Relaxed structures from a DFT study of Y on Al's site at the intrinsic stacking fault on (111) in AlSb (F-43m)

They can include metastable forms, forms that only their symmetry keeps from distorting, and reference structures, such as a clean host or a free molecule. Many lattices were held, and may come from another functional. Learned potentials proposed many of the starting structures, and made any amorphous part.

A periodic cell with the fault and a point defect at one site (95 Al, 96 Sb and 1 Y atoms), relaxed in r2SCAN:
192
Lattice="13.1117 -7.5701 0 0 15.1401 0 0 0 28.5801" pbc="T T T"
Y 0 0.001 0.005
Sb 6.554 -3.783 2.662
Sb 10.926 -3.785 2.661
Sb 4.37 0.002 2.661
Sb 8.741 0.001 2.668
Sb 2.186 3.785 2.661
Sb 6.558 3.787 2.662
Sb 10.927 3.786 2.661
Sb 0 7.568 2.662
Sb 4.371 7.57 2.668
Sb 8.742 7.571 2.661
Sb 2.184 11.356 2.661
Sb 0.001 0.001 2.948
Al 8.739 -5.045 3.554
Al 2.221 -1.282 3.623
Al 6.555 -1.26 3.558
Al 10.926 -1.262 3.558
Al 4.373 2.525 3.555
Al 8.743 2.525 3.558
Al 0 2.565 3.623
Al 2.185 6.308 3.558
Al 6.557 6.31 3.558
Al 10.892 6.289 3.623
Al 0 10.092 3.555
Al 4.369 10.095 3.558
Sb 8.741 -5.047 6.231
Sb 6.558 -1.264 6.235
Sb 10.928 -1.258 6.235
Sb 4.371 2.524 6.231
Sb 8.738 2.523 6.235
Sb 2.184 6.312 6.235
Sb 6.554 6.306 6.235
Sb 0 10.094 6.231
Sb 4.374 10.093 6.235
Sb 2.214 -1.278 6.285
Sb 0 2.557 6.285
Sb 10.897 6.292 6.285
Al 10.924 -6.306 7.13
Al 8.744 -2.523 7.123
Al 2.188 1.264 7.13
Al 6.555 1.259 7.123
Al 10.925 1.265 7.123
Al 4.368 5.047 7.123
Al 2.187 8.835 7.123
Al 6.557 8.829 7.123
Al 0 12.614 7.13
Al 4.394 -2.536 7.157
Al 8.718 5.034 7.157
Al 0 5.074 7.157
Sb 10.925 -6.307 9.803
Sb 4.382 -2.53 9.823
Sb 8.742 -2.523 9.797
Sb 2.187 1.263 9.803
Sb 6.555 1.261 9.797
Sb 10.926 1.263 9.797
Sb 4.369 5.047 9.797
Sb 8.73 5.04 9.823
Sb 0 5.06 9.823
Sb 2.186 8.833 9.797
Sb 6.557 8.831 9.797
Sb 0 12.615 9.803
Al 6.566 -3.791 10.706
Al 10.925 -3.783 10.698
Al 0 0 10.694
Al 4.373 0 10.698
Al 8.741 0 10.693
Al 2.186 3.787 10.698
Al 6.546 3.78 10.707
Al 10.926 3.784 10.698
Al 0 7.582 10.707
Al 4.371 7.57 10.693
Al 8.739 7.571 10.698
Al 2.186 11.354 10.698
Sb 6.56 -3.788 13.388
Sb 10.925 -3.786 13.381
Sb 0 0 13.379
Sb 4.371 0.002 13.381
Sb 8.741 0 13.379
Sb 2.187 3.784 13.381
Sb 6.551 3.782 13.389
Sb 10.928 3.784 13.381
Sb 0 7.575 13.389
Sb 4.37 7.57 13.379
Sb 8.741 7.572 13.381
Sb 2.184 11.354 13.381
Al 10.927 -6.309 14.28
Al 4.37 -2.523 14.271
Al 8.743 -2.521 14.282
Al 2.184 1.261 14.28
Al 6.556 1.259 14.282
Al 10.923 1.262 14.282
Al 0 5.046 14.272
Al 4.368 5.049 14.282
Al 8.741 5.047 14.272
Al 2.188 8.833 14.282
Al 6.555 8.829 14.282
Al -0.001 12.618 14.28
Sb 10.927 -6.308 16.964
Sb 4.366 -2.52 16.953
Sb 8.742 -2.521 16.966
Sb 2.185 1.262 16.964
Sb 6.557 1.261 16.966
Sb 10.925 1.261 16.966
Sb 0 5.042 16.954
Sb 4.371 5.049 16.966
Sb 8.745 5.05 16.954
Sb 2.187 8.832 16.966
Sb 6.555 8.831 16.966
Sb 0 12.618 16.964
Al 6.549 -3.78 17.844
Al 6.563 3.79 17.844
Al 0 7.563 17.844
Al 10.928 -3.784 17.853
Al 0 0.001 17.859
Al 4.37 -0.001 17.853
Al 8.741 0 17.861
Al 2.184 3.786 17.853
Al 10.926 3.786 17.853
Al 4.371 7.571 17.861
Al 8.742 7.569 17.853
Al 2.186 11.357 17.853
Sb 6.54 -3.775 20.513
Sb 10.926 -3.785 20.525
Sb 0 0.001 20.533
Sb 4.37 0.002 20.525
Sb 8.741 0.001 20.534
Sb 2.186 3.785 20.525
Sb 6.572 3.795 20.513
Sb 10.927 3.785 20.525
Sb 0 7.552 20.513
Sb 4.37 7.571 20.534
Sb 8.742 7.571 20.525
Sb 2.184 11.356 20.525
Al 8.724 -5.036 21.385
Al 2.187 -1.262 21.42
Al 6.553 -1.258 21.42
Al 10.925 -1.265 21.42
Al 0 2.526 21.42
Al 4.388 2.534 21.386
Al 8.745 2.525 21.42
Al 2.186 6.305 21.42
Al 6.559 6.312 21.42
Al 10.925 6.308 21.419
Al 0 10.074 21.386
Al 4.366 10.095 21.42
Sb 8.709 -5.028 24.049
Sb 4.402 2.543 24.05
Sb 0 10.057 24.05
Sb 2.186 -1.262 24.096
Sb 6.552 -1.257 24.096
Sb 10.925 -1.266 24.096
Sb 0 2.525 24.096
Sb 8.746 2.526 24.096
Sb 2.186 6.304 24.096
Sb 6.56 6.313 24.096
Sb 10.926 6.308 24.095
Sb 4.365 10.095 24.096
Al 10.887 -6.284 24.928
Al 2.226 1.286 24.93
Al 0 12.571 24.929
Al 4.371 -2.523 24.992
Al 8.735 -2.52 24.986
Al 6.561 1.266 24.986
Al 10.926 1.256 24.986
Al 0 5.047 24.992
Al 8.742 5.048 24.992
Al 4.376 5.051 24.986
Al 2.185 8.826 24.986
Al 6.551 8.836 24.986
Sb 10.72 -6.188 27.574
Sb 2.391 1.381 27.576
Sb 0.001 12.38 27.575
Sb 4.365 -2.519 27.67
Sb 8.708 -2.493 27.665
Sb 10.917 1.22 27.665
Sb 6.596 1.277 27.665
Sb -0.001 5.04 27.67
Sb 4.403 5.076 27.665
Sb 8.747 5.051 27.67
Sb 2.193 8.789 27.665
Sb 6.514 8.846 27.665
Al 6.548 -3.78 28.565
Al 10.887 -3.732 28.559
Al 4.435 0.008 28.559
Al 8.741 0.001 28.572
Al 10.901 3.727 28.559
Al 2.224 3.838 28.559
Al 6.564 3.791 28.565
Al -0.001 7.561 28.565
Al 4.37 7.571 28.572
Al 8.677 7.579 28.559
Al 2.212 11.296 28.559
